Relaxed structures from a DFT study of one Mg atom on free-standing monolayer 1T-PtSe2 with two Se vacancies, one in each face and as close as they can be

They can include metastable forms and reference structures, such as a clean host or a free molecule. Learned potentials proposed many of the starting structures, and made any amorphous part.

A slab (MgPt16Se30), relaxed in r2SCAN+rVV10:
47
Lattice="14.737 0 0 -7.3685 12.7626 0 0 0 17" pbc="T T F"
Se 11.877 2.692 7.133
Se 4.771 2.757 7.074
Se 8.268 8.944 7.133
Se 8.303 2.671 7.187
Se -0.919 5.836 7.169
Se 2.759 5.846 7.188
Se 6.462 5.859 7.187
Se 10.133 5.853 7.191
Se -2.776 9.052 7.169
Se 0.934 9.05 7.158
Se 4.651 9.116 7.225
Se -0.928 12.233 7.188
Se 2.849 12.236 7.225
Se 0.853 2.546 7.284
Se -4.739 12.232 7.284
Pt 2.788 1.612 8.532
Pt 6.456 1.605 8.503
Pt 10.138 1.6 8.537
Pt 0.909 4.762 8.509
Pt 4.615 4.792 8.503
Pt 8.296 4.792 8.515
Pt 11.977 4.776 8.507
Pt -0.917 7.981 8.478
Pt 2.78 7.997 8.494
Pt 6.453 7.984 8.537
Pt 10.122 7.988 8.507
Pt -2.792 11.173 8.509
Pt 0.945 11.175 8.494
Pt 4.647 11.194 8.625
Pt 13.728 1.584 8.653
Pt 8.234 11.101 8.652
Se 4.606 0.54 9.834
Se 8.289 0.525 9.845
Se 2.768 3.722 9.834
Se 6.452 3.728 9.837
Se -2.744 6.926 9.829
Se 0.916 6.923 9.812
Se 4.597 6.92 9.845
Se -0.917 10.099 9.812
Mg 0.941 0.546 9.888
Se 11.953 0.527 9.926
Se -0.926 3.748 9.853
Se 10.134 3.731 9.853
Se 8.296 6.914 9.853
Se -4.588 10.091 9.853
Se 2.719 10.081 9.851
Se 6.431 10.092 9.925

A slab (MgPt16Se30), relaxed in r2SCAN+rVV10:
47
Lattice="14.737 0 0 -7.3685 12.7626 0 0 0 17" pbc="T T F"
Se 0.833 2.438 6.932
Se 0.907 9.032 6.947
Se -4.64 12.248 6.944
Se 4.661 2.693 6.993
Se 8.303 2.677 7.043
Se -0.935 5.799 7.047
Se 2.732 5.756 6.987
Se 10.161 5.802 7.048
Se -2.774 9.043 6.956
Se 4.647 9.101 6.984
Se 8.243 9.185 7.032
Se -0.922 12.244 6.987
Se 2.795 12.249 6.992
Se 12.091 2.587 7.133
Se 6.432 5.869 7.062
Pt 13.76 0.87 7.844
Pt 2.729 1.518 8.28
Pt 6.439 1.591 8.345
Pt -0.935 7.975 8.296
Pt 2.761 7.962 8.259
Pt 10.101 8.023 8.285
Pt -2.796 11.175 8.266
Pt 0.931 11.163 8.289
Pt -6.489 11.395 8.296
Pt 10.152 1.598 8.356
Pt 0.885 4.75 8.366
Pt -2.737 4.762 8.438
Pt 4.592 4.77 8.363
Pt 8.287 4.801 8.373
Pt 6.463 8.061 8.355
Pt 4.591 11.187 8.373
Se 4.553 0.514 9.62
Se 8.294 0.511 9.646
Se 12.077 0.52 9.567
Mg 0.39 2.03 9.583
Se 0.934 6.915 9.596
Se 4.596 6.941 9.632
Se -2.812 6.981 9.633
Se -4.612 10.142 9.615
Se -0.93 10.095 9.617
Se 2.734 10.053 9.595
Se 6.493 10.26 9.627
Se 2.725 3.636 9.702
Se 6.442 3.722 9.689
Se 10.12 3.709 9.711
Se 8.295 6.964 9.665
Se -0.896 4.165 10.068

A slab (MgPt16Se30), relaxed in r2SCAN+rVV10:
47
Lattice="14.737 0 0 -7.3685 12.7626 0 0 0 17" pbc="T T F"
Se -4.649 12.277 6.828
Se -2.752 9.021 6.902
Se 0.927 9.07 6.934
Se 4.62 2.71 6.971
Se 10.195 5.74 7.049
Se 2.73 5.776 6.974
Se 6.477 5.886 7.035
Se 8.283 9.119 6.991
Se 4.702 9.226 7.005
Se -0.907 12.256 6.952
Se 0.759 2.497 7.114
Se 8.368 2.67 7.069
Se -0.926 5.794 7.066
Se 2.822 12.297 7.101
Se 12.095 2.461 7.239
Pt 14.082 0.617 7.693
Pt 2.733 1.59 8.183
Pt -4.595 7.974 8.248
Pt 2.797 8.009 8.216
Pt -2.809 11.184 8.185
Pt -6.482 11.307 8.163
Pt 6.423 1.606 8.304
Pt 4.603 4.792 8.327
Pt -0.913 7.991 8.276
Pt 6.489 8.076 8.338
Pt 0.927 11.184 8.302
Pt 0.901 4.767 8.407
Pt 8.303 4.797 8.386
Pt 4.655 11.288 8.447
Pt 10.116 1.575 8.52
Pt -2.715 4.766 8.485
Se 4.525 0.517 9.544
Se -4.652 10.156 9.477
Se 2.759 3.64 9.634
Se -2.78 6.981 9.614
Se 0.987 6.998 9.583
Se 4.612 6.965 9.596
Se 8.315 6.963 9.65
Se 2.713 10.049 9.622
Se -0.97 10.119 9.576
Se 6.536 10.275 9.63
Se 8.194 0.522 9.679
Mg 13.338 1.916 9.659
Se 6.431 3.729 9.668
Se 10.118 3.749 9.794
Se -0.854 4.274 10.143
Se 11.521 0.281 10.172

A slab (MgPt16Se30), relaxed in r2SCAN+rVV10:
47
Lattice="14.737 0 0 -7.3685 12.7626 0 0 0 17" pbc="T T F"
Se 0.895 2.659 7.09
Se 4.62 2.669 7.132
Se 11.893 2.7 7.1
Se -0.934 5.847 7.147
Se 2.762 5.841 7.13
Se -2.773 9.035 7.15
Se 0.913 9.039 7.124
Se 4.618 9.048 7.12
Se 8.285 8.957 7.103
Se -4.616 12.211 7.092
Se -0.93 12.238 7.132
Se 2.772 12.243 7.12
Mg 6.559 12.292 7.125
Se 8.258 2.673 7.159
Se 6.441 5.821 7.159
Se 10.111 5.841 7.171
Pt 2.702 1.562 8.38
Pt -0.965 1.713 8.352
Pt 2.763 7.984 8.449
Pt -6.366 11.075 8.354
Pt 4.594 11.166 8.448
Pt 6.404 1.588 8.482
Pt 10.126 1.599 8.463
Pt -2.753 4.774 8.499
Pt 0.914 4.781 8.453
Pt 4.575 4.756 8.481
Pt 8.275 4.781 8.506
Pt -4.612 7.996 8.501
Pt -0.924 7.977 8.471
Pt 6.446 7.976 8.462
Pt -2.771 11.168 8.456
Pt 0.925 11.167 8.451
Se 12.056 0.552 9.705
Se 6.504 10.171 9.704
Se 4.513 0.528 9.767
Se 8.278 0.527 9.784
Se 2.711 3.648 9.765
Se 6.42 3.71 9.821
Se 10.129 3.708 9.818
Se -2.764 6.914 9.799
Se 0.922 6.92 9.791
Se 4.593 6.91 9.782
Se 8.273 6.923 9.819
Se -0.915 10.103 9.794
Se 2.679 10.056 9.825
Se -0.882 3.853 9.904
Se -4.469 10.072 9.91

A slab (MgPt16Se30), relaxed in r2SCAN+rVV10:
47
Lattice="14.737 0 0 -7.3685 12.7626 0 0 0 17" pbc="T T F"
Se 1.339 2.9 6.828
Se 11.437 2.855 6.851
Se -0.957 5.851 7.205
Mg -0.988 2.151 7.347
Se 2.799 5.903 7.321
Se -2.84 9.019 7.349
Se 0.904 9.033 7.332
Se 4.653 2.649 7.378
Se 8.161 2.622 7.416
Se 6.437 5.874 7.425
Se 10.059 5.873 7.384
Se -4.818 12.212 7.368
Se -0.989 12.227 7.402
Se 2.817 12.169 7.364
Se 4.64 9.079 7.456
Se 8.248 9.078 7.521
Pt 11.947 4.71 8.511
Pt 0.925 4.766 8.479
Pt 2.609 1.585 8.551
Pt 10.137 1.58 8.589
Pt -0.957 7.946 8.613
Pt 4.566 4.764 8.699
Pt 8.252 4.762 8.725
Pt 2.747 7.979 8.695
Pt 0.898 11.148 8.672
Pt -2.889 11.156 8.661
Pt 6.381 1.557 8.783
Pt 10.109 7.942 8.751
Pt 6.435 7.999 8.815
Pt 4.606 11.167 8.815
Pt 8.165 11.239 8.833
Pt -0.224 0.847 9.301
Se -0.83 3.496 9.76
Se 12.176 0.57 9.879
Se 2.654 3.678 9.898
Se 10.163 3.674 9.932
Se -2.72 6.778 9.949
Se 0.853 6.827 9.929
Se 4.373 0.516 9.994
Se 8.35 0.501 10.023
Se 4.556 6.889 10.049
Se -4.689 10.124 10.01
Se -0.986 10.072 9.965
Se 2.692 10.094 10.027
Se 6.397 3.707 10.067
Se 8.281 6.87 10.099
Se 6.409 10.14 10.172
